Relaxed structures from a DFT study of an adlayer of CHC on Ni-terminated δ-Ni2Si(100) (axes b < a < c)

They can include metastable forms and reference structures, such as a clean host or a free molecule. Learned potentials proposed many of the starting structures, and made any amorphous part.

A slab (C6H3Ni48Si24), relaxed in rev-vdW-DF2 with the first 32 atoms held:
81
Lattice="10.2355 0 0 -0.551 10.2207 0 0 0 25" pbc="T T F"
Ni 0.311 1.679 6
Ni 7.85 4.234 6
Ni 5.154 6.789 6
Ni 2.457 9.344 6
Ni 4.737 0.949 6.646
Ni 2.041 3.504 6.646
Ni 9.58 6.059 6.646
Ni 6.883 8.614 6.646
Si 9.008 0.055 6.872
Si 6.311 2.61 6.872
Si 3.615 5.165 6.872
Si 0.918 7.72 6.872
Si 2.542 1.332 7.232
Si -0.155 3.887 7.232
Si 7.384 6.443 7.232
Si 4.687 8.998 7.232
Ni 8.507 2.226 7.459
Ni 5.81 4.782 7.459
Ni 3.114 7.337 7.459
Ni 0.417 9.892 7.459
Ni 6.777 0.401 8.104
Ni 4.081 2.956 8.104
Ni 1.384 5.511 8.104
Ni 8.923 8.067 8.104
Ni 0.762 2.154 8.508
Ni 8.3 4.709 8.508
Ni 5.604 7.264 8.508
Ni 2.907 9.819 8.508
Ni 9.268 0.329 9.154
Ni 6.571 2.884 9.154
Ni 3.874 5.439 9.154
Ni 1.178 7.994 9.154
Si 5.005 1.226 9.343
Si 2.28 3.775 9.283
Si 7.133 8.879 9.286
Si 9.85 6.33 9.414
Si 8.735 2.483 9.758
Si 6.062 5.023 9.781
Si 3.335 7.594 9.781
Si 0.65 10.138 9.755
Ni 2.796 1.583 9.91
Ni 7.643 6.692 9.921
Ni 4.903 9.254 9.913
Ni 0.075 4.143 10.015
Ni 4.525 3.386 10.542
Ni 7.186 0.834 10.555
Ni 1.792 5.99 10.57
Ni 9.383 8.531 10.599
Ni 0.409 1.761 10.95
Ni 7.938 4.305 11.04
Ni 5.189 6.81 11.065
Ni 2.4 9.398 11.087
Ni 2.072 3.53 11.488
Ni 6.823 8.552 11.472
Ni 4.739 0.953 11.598
Ni 9.617 6.081 11.711
Si 3.642 5.158 11.988
Ni 8.423 2.178 12.149
Si 8.311 10.145 12.102
Si 2.6 1.337 12.233
Ni 5.834 4.735 12.236
Si 7.406 6.388 12.241
Ni 3.087 7.339 12.232
Si 4.608 8.995 12.204
Si 6.211 2.515 12.26
Si 0.847 7.736 12.274
Si -0.084 3.95 12.395
Ni 0.354 10.007 12.353
C 10.111 1.334 12.824
Ni 6.72 0.235 13.018
Ni 3.968 3.028 12.991
Ni 1.528 5.495 13.027
Ni 8.756 8.093 13.031
C 9.854 2.499 13.569
C 2.915 4.017 14.115
C 7.563 8.969 14.122
H 9.598 2.519 14.635
C 2.051 4.734 14.737
C 6.581 9.565 14.698
H 6.049 9.636 15.64
H 1.644 4.962 15.715

A slab (C6H3Ni48Si24), relaxed in rev-vdW-DF2 with the first 32 atoms held:
81
Lattice="10.2355 0 0 -0.551 10.2207 0 0 0 25" pbc="T T F"
Ni 0.311 1.679 6
Ni 7.85 4.234 6
Ni 5.154 6.789 6
Ni 2.457 9.344 6
Ni 4.737 0.949 6.646
Ni 2.041 3.504 6.646
Ni 9.58 6.059 6.646
Ni 6.883 8.614 6.646
Si 9.008 0.055 6.872
Si 6.311 2.61 6.872
Si 3.615 5.165 6.872
Si 0.918 7.72 6.872
Si 2.542 1.332 7.232
Si -0.155 3.887 7.232
Si 7.384 6.443 7.232
Si 4.687 8.998 7.232
Ni 8.507 2.226 7.459
Ni 5.81 4.782 7.459
Ni 3.114 7.337 7.459
Ni 0.417 9.892 7.459
Ni 6.777 0.401 8.104
Ni 4.081 2.956 8.104
Ni 1.384 5.511 8.104
Ni 8.923 8.067 8.104
Ni 0.762 2.154 8.508
Ni 8.3 4.709 8.508
Ni 5.604 7.264 8.508
Ni 2.907 9.819 8.508
Ni 9.268 0.329 9.154
Ni 6.571 2.884 9.154
Ni 3.874 5.439 9.154
Ni 1.178 7.994 9.154
Si 5.006 1.223 9.341
Si 2.279 3.775 9.281
Si 7.134 8.878 9.279
Si 9.853 6.327 9.417
Si 8.74 2.482 9.756
Si 6.059 5.021 9.776
Si 3.338 7.596 9.784
Si 0.647 10.134 9.758
Ni 2.799 1.583 9.905
Ni 7.644 6.688 9.919
Ni 4.908 9.251 9.911
Ni 0.075 4.136 10.02
Ni 7.195 0.838 10.539
Ni 1.796 5.992 10.549
Ni 4.524 3.379 10.564
Ni 9.386 8.52 10.619
Ni 0.413 1.761 10.959
Ni 7.931 4.289 11.043
Ni 5.186 6.816 11.066
Ni 2.411 9.399 11.077
Ni 2.085 3.518 11.488
Ni 6.836 8.545 11.462
Ni 4.763 0.929 11.597
Ni 9.63 6.044 11.712
Si 3.636 5.173 11.985
Si 8.316 10.133 12.109
Si 2.618 1.318 12.207
Ni 8.431 2.165 12.151
Si 6.219 2.517 12.238
Ni 5.826 4.737 12.223
Si 7.414 6.369 12.222
Ni 3.079 7.349 12.241
Si 4.63 8.979 12.219
Si 0.838 7.713 12.3
Si -0.069 3.921 12.424
Ni 0.37 9.994 12.352
C 10.118 1.309 12.835
Ni 6.759 0.217 12.999
Ni 3.983 2.99 13.016
Ni 1.556 5.452 12.991
Ni 8.767 8.045 13.05
C 9.848 2.465 13.587
C 2.492 4.353 14.114
C 7.146 9.334 14.125
H 9.577 2.476 14.649
C 3.165 3.444 14.721
C 7.801 8.397 14.709
H 3.324 2.963 15.679
H 7.898 7.868 15.651

A slab (C8H4Ni48Si24), relaxed in rev-vdW-DF2 with the first 32 atoms held:
84
Lattice="10.2355 0 0 -0.551 10.2207 0 0 0 25" pbc="T T F"
Ni 0.311 1.679 6
Ni 7.85 4.234 6
Ni 5.154 6.789 6
Ni 2.457 9.344 6
Ni 4.737 0.949 6.646
Ni 2.041 3.504 6.646
Ni 9.58 6.059 6.646
Ni 6.883 8.614 6.646
Si 9.008 0.055 6.872
Si 6.311 2.61 6.872
Si 3.615 5.165 6.872
Si 0.918 7.72 6.872
Si 2.542 1.332 7.232
Si -0.155 3.887 7.232
Si 7.384 6.443 7.232
Si 4.687 8.998 7.232
Ni 8.507 2.226 7.459
Ni 5.81 4.782 7.459
Ni 3.114 7.337 7.459
Ni 0.417 9.892 7.459
Ni 6.777 0.401 8.104
Ni 4.081 2.956 8.104
Ni 1.384 5.511 8.104
Ni 8.923 8.067 8.104
Ni 0.762 2.154 8.508
Ni 8.3 4.709 8.508
Ni 5.604 7.264 8.508
Ni 2.907 9.819 8.508
Ni 9.268 0.329 9.154
Ni 6.571 2.884 9.154
Ni 3.874 5.439 9.154
Ni 1.178 7.994 9.154
Si 2.272 3.775 9.275
Si 7.137 8.871 9.306
Si 5.002 1.22 9.364
Si 9.842 6.334 9.413
Si 8.775 2.493 9.717
Si 6.073 5.054 9.728
Si 3.341 7.598 9.787
Si 0.668 10.129 9.753
Ni 2.823 1.595 9.9
Ni 4.906 9.265 9.908
Ni 0.082 4.149 10.029
Ni 7.637 6.701 9.955
Ni 7.215 0.781 10.566
Ni 4.519 3.444 10.566
Ni 1.782 6.004 10.576
Ni 9.373 8.542 10.601
Ni 0.488 1.748 10.924
Ni 7.916 4.34 11.04
Ni 5.202 6.725 11.108
Ni 2.472 9.463 11.113
Ni 2.085 3.563 11.496
Ni 6.798 8.55 11.519
Ni 4.785 1.075 11.737
Si 6.422 2.714 11.701
Ni 9.6 6.089 11.707
Ni 8.545 2.162 12.026
Si 3.608 5.186 12.01
Si 8.307 10.117 12.135
Si 2.541 1.373 12.208
Ni 3.071 7.36 12.229
Si 0.838 7.736 12.248
Si 4.617 8.959 12.165
Si 7.381 6.366 12.279
Ni 0.365 9.988 12.345
Si -0.078 3.967 12.399
Ni 5.777 4.705 12.487
C 10.144 1.321 12.815
Ni 1.487 5.535 13.05
Ni 8.761 8.067 13.042
Ni 6.644 0.23 13.123
Ni 3.847 3.051 13.147
C 5.569 1.782 13.406
C 9.87 2.491 13.546
C 5.749 3.098 13.771
C 7.608 9.017 14.122
C 2.754 4.132 14.17
H 9.566 2.513 14.6
H 6.267 3.415 14.687
C 1.949 4.862 14.835
C 6.704 9.651 14.78
H 1.551 5.156 15.797
H 6.309 9.805 15.777

A slab (C8H4Ni48Si24), relaxed in rev-vdW-DF2 with the first 32 atoms held:
84
Lattice="10.2355 0 0 -0.551 10.2207 0 0 0 25" pbc="T T F"
Ni 0.311 1.679 6
Ni 7.85 4.234 6
Ni 5.154 6.789 6
Ni 2.457 9.344 6
Ni 4.737 0.949 6.646
Ni 2.041 3.504 6.646
Ni 9.58 6.059 6.646
Ni 6.883 8.614 6.646
Si 9.008 0.055 6.872
Si 6.311 2.61 6.872
Si 3.615 5.165 6.872
Si 0.918 7.72 6.872
Si 2.542 1.332 7.232
Si -0.155 3.887 7.232
Si 7.384 6.443 7.232
Si 4.687 8.998 7.232
Ni 8.507 2.226 7.459
Ni 5.81 4.782 7.459
Ni 3.114 7.337 7.459
Ni 0.417 9.892 7.459
Ni 6.777 0.401 8.104
Ni 4.081 2.956 8.104
Ni 1.384 5.511 8.104
Ni 8.923 8.067 8.104
Ni 0.762 2.154 8.508
Ni 8.3 4.709 8.508
Ni 5.604 7.264 8.508
Ni 2.907 9.819 8.508
Ni 9.268 0.329 9.154
Ni 6.571 2.884 9.154
Ni 3.874 5.439 9.154
Ni 1.178 7.994 9.154
Si 4.999 1.221 9.255
Si 2.294 3.797 9.369
Si 9.834 6.332 9.397
Si 7.161 8.881 9.379
Si 8.743 2.467 9.772
Si 6.035 5.03 9.772
Si 3.338 7.564 9.786
Si 0.634 10.13 9.782
Ni 2.774 1.584 9.862
Ni 4.927 9.24 9.879
Ni 0.082 4.133 10.011
Ni 7.612 6.692 10.024
Ni 7.162 0.819 10.511
Ni 4.473 3.352 10.528
Ni 1.792 5.982 10.606
Ni 9.37 8.51 10.585
Ni 0.427 1.77 10.978
Ni 5.234 6.905 10.979
Ni 7.867 4.254 11.065
Ni 2.445 9.332 11.122
Ni 4.699 0.914 11.437
Ni 2.129 3.581 11.628
Ni 9.531 6.001 11.633
Ni 6.951 8.703 11.64
Si 6.269 2.56 11.943
Si 0.951 7.758 12.019
Ni 8.451 2.065 12.134
Ni 5.649 4.711 12.127
Si 2.547 1.338 12.151
Si 4.691 9.007 12.179
Ni 3.229 7.251 12.327
Ni 0.321 10.005 12.339
Si -0.059 3.901 12.362
Si 7.393 6.539 12.386
C 10.086 1.311 12.889
Si 3.389 4.919 12.923
C 4.792 6.287 12.902
Si 8.229 10.047 12.892
Ni 6.561 0.458 13.009
Ni 4.115 2.747 13.045
Ni 9.099 7.954 13.049
Ni 1.272 5.661 13.089
C 9.846 2.524 13.581
C 6.025 6.11 13.584
C 5.462 1.338 14.18
C -0.312 6.83 14.234
H 9.49 2.59 14.616
H 6.114 5.749 14.616
C 4.546 1.99 14.793
C 0.391 5.934 14.821
H 4.069 2.163 15.749
H 0.575 5.437 15.765

A slab (C8H4Ni48Si24), relaxed in rev-vdW-DF2 with the first 32 atoms held:
84
Lattice="10.2355 0 0 -0.551 10.2207 0 0 0 25" pbc="T T F"
Ni 0.311 1.679 6
Ni 7.85 4.234 6
Ni 5.154 6.789 6
Ni 2.457 9.344 6
Ni 4.737 0.949 6.646
Ni 2.041 3.504 6.646
Ni 9.58 6.059 6.646
Ni 6.883 8.614 6.646
Si 9.008 0.055 6.872
Si 6.311 2.61 6.872
Si 3.615 5.165 6.872
Si 0.918 7.72 6.872
Si 2.542 1.332 7.232
Si -0.155 3.887 7.232
Si 7.384 6.443 7.232
Si 4.687 8.998 7.232
Ni 8.507 2.226 7.459
Ni 5.81 4.782 7.459
Ni 3.114 7.337 7.459
Ni 0.417 9.892 7.459
Ni 6.777 0.401 8.104
Ni 4.081 2.956 8.104
Ni 1.384 5.511 8.104
Ni 8.923 8.067 8.104
Ni 0.762 2.154 8.508
Ni 8.3 4.709 8.508
Ni 5.604 7.264 8.508
Ni 2.907 9.819 8.508
Ni 9.268 0.329 9.154
Ni 6.571 2.884 9.154
Ni 3.874 5.439 9.154
Ni 1.178 7.994 9.154
Si 4.985 1.23 9.334
Si 9.824 6.344 9.328
Si 2.316 3.772 9.371
Si 7.157 8.881 9.382
Si 8.743 2.456 9.776
Si 6.034 5.027 9.769
Si 3.348 7.564 9.78
Si 0.644 10.137 9.77
Ni 0.094 4.155 9.887
Ni 4.935 9.264 9.902
Ni 2.757 1.57 9.992
Ni 7.594 6.681 10.008
Ni 4.487 3.362 10.544
Ni 9.33 8.482 10.528
Ni 7.196 0.857 10.564
Ni 1.795 5.965 10.586
Ni 0.402 1.812 10.978
Ni 5.237 6.92 10.98
Ni 7.897 4.207 11.08
Ni 2.509 9.322 11.079
Ni 9.52 6.042 11.536
Ni 4.672 0.943 11.55
Ni 2.112 3.617 11.633
Ni 6.946 8.725 11.646
Si 6.362 2.577 11.972
Si 0.966 7.691 11.974
Ni 5.684 4.736 12.11
Ni 0.291 9.849 12.117
Si -0.148 3.913 12.176
Si 4.695 9.03 12.204
Si 2.536 1.449 12.347
Ni 8.623 2.13 12.333
Ni 3.224 7.247 12.322
Si 7.377 6.556 12.374
C -0.025 1.202 12.888
Si 3.372 4.952 12.934
C 4.796 6.292 12.9
Si 8.234 10.059 12.9
Ni 6.598 0.503 13.04
Ni 9.08 7.934 13.016
Ni 4.212 2.846 13.061
Ni 1.197 5.578 13.073
C 1.199 1.034 13.582
C 6.026 6.12 13.587
C 5.494 1.392 14.206
C -0.343 6.821 14.214
H 1.29 0.673 14.613
H 6.118 5.751 14.615
C 4.599 2.078 14.814
C 0.328 5.906 14.805
H 0.492 5.394 15.744
H 4.14 2.273 15.775

A slab (C8H4Ni48Si24), relaxed in rev-vdW-DF2 with the first 32 atoms held:
84
Lattice="10.2355 0 0 -0.551 10.2207 0 0 0 25" pbc="T T F"
Ni 0.311 1.679 6
Ni 7.85 4.234 6
Ni 5.154 6.789 6
Ni 2.457 9.344 6
Ni 4.737 0.949 6.646
Ni 2.041 3.504 6.646
Ni 9.58 6.059 6.646
Ni 6.883 8.614 6.646
Si 9.008 0.055 6.872
Si 6.311 2.61 6.872
Si 3.615 5.165 6.872
Si 0.918 7.72 6.872
Si 2.542 1.332 7.232
Si -0.155 3.887 7.232
Si 7.384 6.443 7.232
Si 4.687 8.998 7.232
Ni 8.507 2.226 7.459
Ni 5.81 4.782 7.459
Ni 3.114 7.337 7.459
Ni 0.417 9.892 7.459
Ni 6.777 0.401 8.104
Ni 4.081 2.956 8.104
Ni 1.384 5.511 8.104
Ni 8.923 8.067 8.104
Ni 0.762 2.154 8.508
Ni 8.3 4.709 8.508
Ni 5.604 7.264 8.508
Ni 2.907 9.819 8.508
Ni 9.268 0.329 9.154
Ni 6.571 2.884 9.154
Ni 3.874 5.439 9.154
Ni 1.178 7.994 9.154
Si 2.287 3.78 9.258
Si 4.993 1.197 9.372
Si 9.836 6.352 9.386
Si 7.135 8.883 9.377
Si 8.775 2.479 9.744
Si 6.061 5.063 9.739
Si 3.334 7.595 9.773
Si 0.664 10.109 9.761
Ni 2.797 1.601 9.889
Ni 0.078 4.15 9.911
Ni 7.627 6.712 9.963
Ni 4.916 9.253 10.011
Ni 1.748 5.938 10.548
Ni 7.243 0.822 10.572
Ni 4.509 3.437 10.55
Ni 9.341 8.529 10.577
Ni 7.933 4.37 11.042
Ni 2.558 9.512 11.005
Ni 0.429 1.624 11.063
Ni 5.192 6.78 11.088
Ni 2.017 3.508 11.467
Ni 6.801 8.631 11.643
Ni 4.789 1.145 11.738
Si 6.468 2.737 11.664
Ni 9.595 6.136 11.658
Si 3.579 5.149 11.935
Si 9.053 0.009 12.008
Ni 8.589 2.214 12.14
Ni 2.968 7.291 12.118
Si 2.498 1.373 12.199
Si -0.173 3.916 12.2
Si 7.337 6.421 12.265
Si 4.655 9.085 12.335
Ni 5.763 4.724 12.434
Ni 0.525 9.785 12.356
Si 0.693 7.479 12.86
C 2.113 8.859 12.903
Ni 8.749 8.127 13.036
Ni 6.79 0.445 13.093
Ni 3.809 3.058 13.129
Ni 1.407 5.332 13.055
C 5.61 1.89 13.405
C 3.339 8.687 13.595
C 5.694 3.21 13.784
C 7.615 9.096 14.095
C 2.671 4.023 14.21
H 3.438 8.331 14.627
H 6.153 3.554 14.721
C 6.768 9.818 14.743
C 1.829 4.705 14.877
H 6.405 10.013 15.746
H 1.388 4.968 15.828

A slab (C10H5Ni48Si24), relaxed in rev-vdW-DF2 with the first 32 atoms held:
87
Lattice="10.2355 0 0 -0.551 10.2207 0 0 0 25" pbc="T T F"
Ni 0.311 1.679 6
Ni 7.85 4.234 6
Ni 5.154 6.789 6
Ni 2.457 9.344 6
Ni 4.737 0.949 6.646
Ni 2.041 3.504 6.646
Ni 9.58 6.059 6.646
Ni 6.883 8.614 6.646
Si 9.008 0.055 6.872
Si 6.311 2.61 6.872
Si 3.615 5.165 6.872
Si 0.918 7.72 6.872
Si 2.542 1.332 7.232
Si -0.155 3.887 7.232
Si 7.384 6.443 7.232
Si 4.687 8.998 7.232
Ni 8.507 2.226 7.459
Ni 5.81 4.782 7.459
Ni 3.114 7.337 7.459
Ni 0.417 9.892 7.459
Ni 6.777 0.401 8.104
Ni 4.081 2.956 8.104
Ni 1.384 5.511 8.104
Ni 8.923 8.067 8.104
Ni 0.762 2.154 8.508
Ni 8.3 4.709 8.508
Ni 5.604 7.264 8.508
Ni 2.907 9.819 8.508
Ni 9.268 0.329 9.154
Ni 6.571 2.884 9.154
Ni 3.874 5.439 9.154
Ni 1.178 7.994 9.154
Si 2.275 3.784 9.257
Si 5.002 1.202 9.372
Si 9.845 6.343 9.436
Si 7.126 8.879 9.372
Si 8.784 2.501 9.712
Si 6.082 5.065 9.739
Si 0.67 10.112 9.728
Si 3.331 7.613 9.769
Ni 2.817 1.615 9.872
Ni 0.083 4.146 10.019
Ni 7.643 6.721 9.966
Ni 4.898 9.259 10.021
Ni 1.763 5.969 10.55
Ni 7.23 0.808 10.554
Ni 4.533 3.451 10.558
Ni 9.391 8.554 10.648
Ni 0.509 1.688 10.94
Ni 2.498 9.564 11.041
Ni 7.955 4.375 11.056
Ni 5.189 6.771 11.073
Ni 2.083 3.575 11.477
Ni 6.77 8.587 11.631
Ni 4.826 1.16 11.745
Si 6.475 2.762 11.696
Ni 9.614 6.122 11.739
Ni 8.585 2.171 12.017
Si 3.619 5.205 11.956
Si 8.408 10.141 12.041
Ni 2.981 7.356 12.098
Si 2.588 1.455 12.197
Si 7.353 6.407 12.263
Si -0.066 3.958 12.381
Si 4.647 9.113 12.355
Ni 5.784 4.748 12.46
Ni 0.519 9.998 12.55
C -0.056 1.317 12.829
Si 0.683 7.571 12.829
C 2.092 8.894 12.926
Ni 6.787 0.406 13.112
Ni 1.516 5.457 13.067
Ni 8.716 8.113 13.097
Ni 3.863 3.115 13.153
C 5.637 1.887 13.412
C 9.897 2.492 13.549
C 3.327 8.716 13.608
C 5.75 3.206 13.788
C 2.784 4.15 14.236
C 7.617 9.063 14.211
H 9.599 2.522 14.605
H 3.426 8.324 14.627
H 6.239 3.543 14.713
C 6.744 9.805 14.796
C 1.99 4.888 14.901
H 6.336 10.021 15.777
H 1.595 5.208 15.855

A slab (C10H5Ni48Si24), relaxed in rev-vdW-DF2 with the first 32 atoms held:
87
Lattice="10.2355 0 0 -0.551 10.2207 0 0 0 25" pbc="T T F"
Ni 0.311 1.679 6
Ni 7.85 4.234 6
Ni 5.154 6.789 6
Ni 2.457 9.344 6
Ni 4.737 0.949 6.646
Ni 2.041 3.504 6.646
Ni 9.58 6.059 6.646
Ni 6.883 8.614 6.646
Si 9.008 0.055 6.872
Si 6.311 2.61 6.872
Si 3.615 5.165 6.872
Si 0.918 7.72 6.872
Si 2.542 1.332 7.232
Si -0.155 3.887 7.232
Si 7.384 6.443 7.232
Si 4.687 8.998 7.232
Ni 8.507 2.226 7.459
Ni 5.81 4.782 7.459
Ni 3.114 7.337 7.459
Ni 0.417 9.892 7.459
Ni 6.777 0.401 8.104
Ni 4.081 2.956 8.104
Ni 1.384 5.511 8.104
Ni 8.923 8.067 8.104
Ni 0.762 2.154 8.508
Ni 8.3 4.709 8.508
Ni 5.604 7.264 8.508
Ni 2.907 9.819 8.508
Ni 9.268 0.329 9.154
Ni 6.571 2.884 9.154
Ni 3.874 5.439 9.154
Ni 1.178 7.994 9.154
Si 4.998 1.23 9.274
Si 2.281 3.783 9.336
Si 9.838 6.332 9.407
Si 7.165 8.879 9.38
Si 6.067 5.039 9.745
Si 8.738 2.461 9.771
Si 3.348 7.588 9.761
Si 0.639 10.129 9.77
Ni 2.784 1.586 9.863
Ni 4.93 9.261 9.864
Ni 0.084 4.138 9.993
Ni 7.635 6.691 10.041
Ni 7.139 0.823 10.532
Ni 4.447 3.43 10.584
Ni 1.871 5.96 10.642
Ni 9.393 8.504 10.586
Ni 5.276 6.952 10.948
Ni 0.386 1.721 10.973
Ni 7.924 4.257 11.066
Ni 2.44 9.349 11.115
Ni 4.704 0.964 11.485
Ni 2.037 3.472 11.594
Ni 7 8.719 11.639
Ni 9.591 6.02 11.668
Si 6.267 2.587 11.944
Si 0.956 7.75 12.047
Si 2.53 1.257 12.122
Ni 8.434 2.058 12.143
Ni 5.764 4.758 12.112
Si 4.735 9.034 12.141
Si 3.492 5.053 12.2
Si -0.152 3.888 12.328
Ni 3.239 7.335 12.307
Si 7.404 6.548 12.407
Ni 0.306 9.984 12.377
C 4.818 6.363 12.828
C 10.063 1.303 12.903
Ni 6.597 0.426 13.047
Si 8.229 10.042 12.969
Ni 4.012 2.776 13.125
Ni 1.35 5.555 13.131
Ni 9.083 7.963 13.054
C 9.836 2.525 13.582
C 5.99 6.149 13.585
C 2.545 4.261 13.863
C 5.16 1.644 14.037
C -0.306 6.83 14.204
H 9.504 2.603 14.625
H 6.014 5.841 14.638
C 3.03 3.391 14.679
C 5.822 0.847 14.783
C 0.413 5.962 14.812
H 3.054 3.034 15.7
H 6.01 0.446 15.769
H 0.626 5.529 15.781

A slab (C10H5Ni48Si24), relaxed in rev-vdW-DF2 with the first 32 atoms held:
87
Lattice="10.2355 0 0 -0.551 10.2207 0 0 0 25" pbc="T T F"
Ni 0.311 1.679 6
Ni 7.85 4.234 6
Ni 5.154 6.789 6
Ni 2.457 9.344 6
Ni 4.737 0.949 6.646
Ni 2.041 3.504 6.646
Ni 9.58 6.059 6.646
Ni 6.883 8.614 6.646
Si 9.008 0.055 6.872
Si 6.311 2.61 6.872
Si 3.615 5.165 6.872
Si 0.918 7.72 6.872
Si 2.542 1.332 7.232
Si -0.155 3.887 7.232
Si 7.384 6.443 7.232
Si 4.687 8.998 7.232
Ni 8.507 2.226 7.459
Ni 5.81 4.782 7.459
Ni 3.114 7.337 7.459
Ni 0.417 9.892 7.459
Ni 6.777 0.401 8.104
Ni 4.081 2.956 8.104
Ni 1.384 5.511 8.104
Ni 8.923 8.067 8.104
Ni 0.762 2.154 8.508
Ni 8.3 4.709 8.508
Ni 5.604 7.264 8.508
Ni 2.907 9.819 8.508
Ni 9.268 0.329 9.154
Ni 6.571 2.884 9.154
Ni 3.874 5.439 9.154
Ni 1.178 7.994 9.154
Si 2.277 3.77 9.275
Si 7.127 8.871 9.302
Si 5.005 1.209 9.358
Si 9.831 6.327 9.413
Si 8.783 2.508 9.713
Si 6.076 5.055 9.746
Si 3.368 7.603 9.749
Si 0.668 10.166 9.738
Ni 2.832 1.605 9.899
Ni 7.641 6.699 9.948
Ni 4.917 9.26 9.935
Ni 0.102 4.184 10.011
Ni 7.226 0.763 10.57
Ni 4.532 3.437 10.565
Ni 1.824 6.008 10.599
Ni 9.296 8.577 10.599
Ni 0.495 1.831 10.904
Ni 7.976 4.375 11.079
Ni 5.119 6.732 11.136
Ni 2.551 9.479 11.079
Ni 2.122 3.575 11.512
Ni 6.804 8.521 11.545
Ni 4.839 1.054 11.728
Si 6.442 2.723 11.675
Si 0.981 7.898 11.716
Ni 9.684 6.124 11.825
Ni 8.549 2.15 12.011
Si 3.625 5.167 12.049
Si 2.578 1.363 12.201
Si 7.309 6.346 12.223
Si 4.608 8.914 12.197
Ni 0.372 10.038 12.2
Si 8.297 10.093 12.163
Si -0.052 3.875 12.378
Ni 3.02 7.324 12.442
Ni 5.775 4.684 12.495
C 10.139 1.303 12.796
Ni 6.654 0.185 13.149
Ni 3.897 2.97 13.144
Ni 8.728 7.96 13.131
Ni 1.53 5.377 13.185
C 5.631 1.756 13.398
C 0.116 7.019 13.442
C 9.859 2.442 13.563
C 5.802 3.075 13.759
C 1.437 7.282 13.751
C 7.645 9.064 14.137
C 2.792 3.899 14.277
H 9.535 2.45 14.611
H 6.323 3.391 14.674
H 1.743 7.834 14.651
C 6.789 9.734 14.825
C 2.003 4.592 14.979
H 6.478 9.952 15.84
H 1.601 4.919 15.926

A slab (C10H5Ni48Si24), relaxed in rev-vdW-DF2 with the first 32 atoms held:
87
Lattice="10.2355 0 0 -0.551 10.2207 0 0 0 25" pbc="T T F"
Ni 0.311 1.679 6
Ni 7.85 4.234 6
Ni 5.154 6.789 6
Ni 2.457 9.344 6
Ni 4.737 0.949 6.646
Ni 2.041 3.504 6.646
Ni 9.58 6.059 6.646
Ni 6.883 8.614 6.646
Si 9.008 0.055 6.872
Si 6.311 2.61 6.872
Si 3.615 5.165 6.872
Si 0.918 7.72 6.872
Si 2.542 1.332 7.232
Si -0.155 3.887 7.232
Si 7.384 6.443 7.232
Si 4.687 8.998 7.232
Ni 8.507 2.226 7.459
Ni 5.81 4.782 7.459
Ni 3.114 7.337 7.459
Ni 0.417 9.892 7.459
Ni 6.777 0.401 8.104
Ni 4.081 2.956 8.104
Ni 1.384 5.511 8.104
Ni 8.923 8.067 8.104
Ni 0.762 2.154 8.508
Ni 8.3 4.709 8.508
Ni 5.604 7.264 8.508
Ni 2.907 9.819 8.508
Ni 9.268 0.329 9.154
Ni 6.571 2.884 9.154
Ni 3.874 5.439 9.154
Ni 1.178 7.994 9.154
Si 5.001 1.223 9.264
Si 7.147 8.868 9.308
Si 2.289 3.796 9.377
Si 9.846 6.339 9.474
Si 8.755 2.5 9.742
Si 6.035 5.025 9.767
Si 3.333 7.566 9.776
Si 0.653 10.138 9.762
Ni 2.794 1.585 9.881
Ni 4.926 9.248 9.862
Ni 7.631 6.693 9.982
Ni 0.081 4.158 10.052
Ni 4.496 3.354 10.512
Ni 7.238 0.791 10.575
Ni 1.785 6 10.607
Ni 9.351 8.561 10.65
Ni 0.468 1.81 10.946
Ni 5.197 6.852 10.964
Ni 7.864 4.318 11.057
Ni 2.465 9.341 11.111
Ni 4.776 0.907 11.47
Ni 6.856 8.605 11.546
Ni 2.18 3.592 11.633
Ni 9.523 6.051 11.795
Si 6.288 2.568 11.939
Si 0.949 7.765 12.03
Ni 8.482 2.19 12.107
Si 4.632 8.984 12.135
Si 2.602 1.345 12.172
Ni 5.642 4.7 12.167
Si 8.309 10.165 12.219
Si 7.338 6.445 12.303
Ni 3.212 7.242 12.346
Ni 0.396 10.014 12.303
Si -0.004 3.875 12.385
C 10.133 1.323 12.819
C 4.783 6.301 12.913
Ni 4.167 2.744 13.012
Si 3.423 4.9 12.984
Ni 6.626 0.309 13.106
Ni 1.33 5.603 13.078
Ni 8.914 8.052 13.153
C 9.869 2.481 13.583
C 6.021 6.154 13.587
C -0.296 6.702 13.919
C 7.395 9.428 13.929
C 5.066 1.677 14.179
H 9.552 2.488 14.633
H 6.123 5.824 14.628
C 0.327 5.896 14.706
C 5.767 0.813 14.806
C 7.951 8.62 14.755
H 0.387 5.485 15.707
H 6.005 0.399 15.776
H 8.021 8.257 15.771
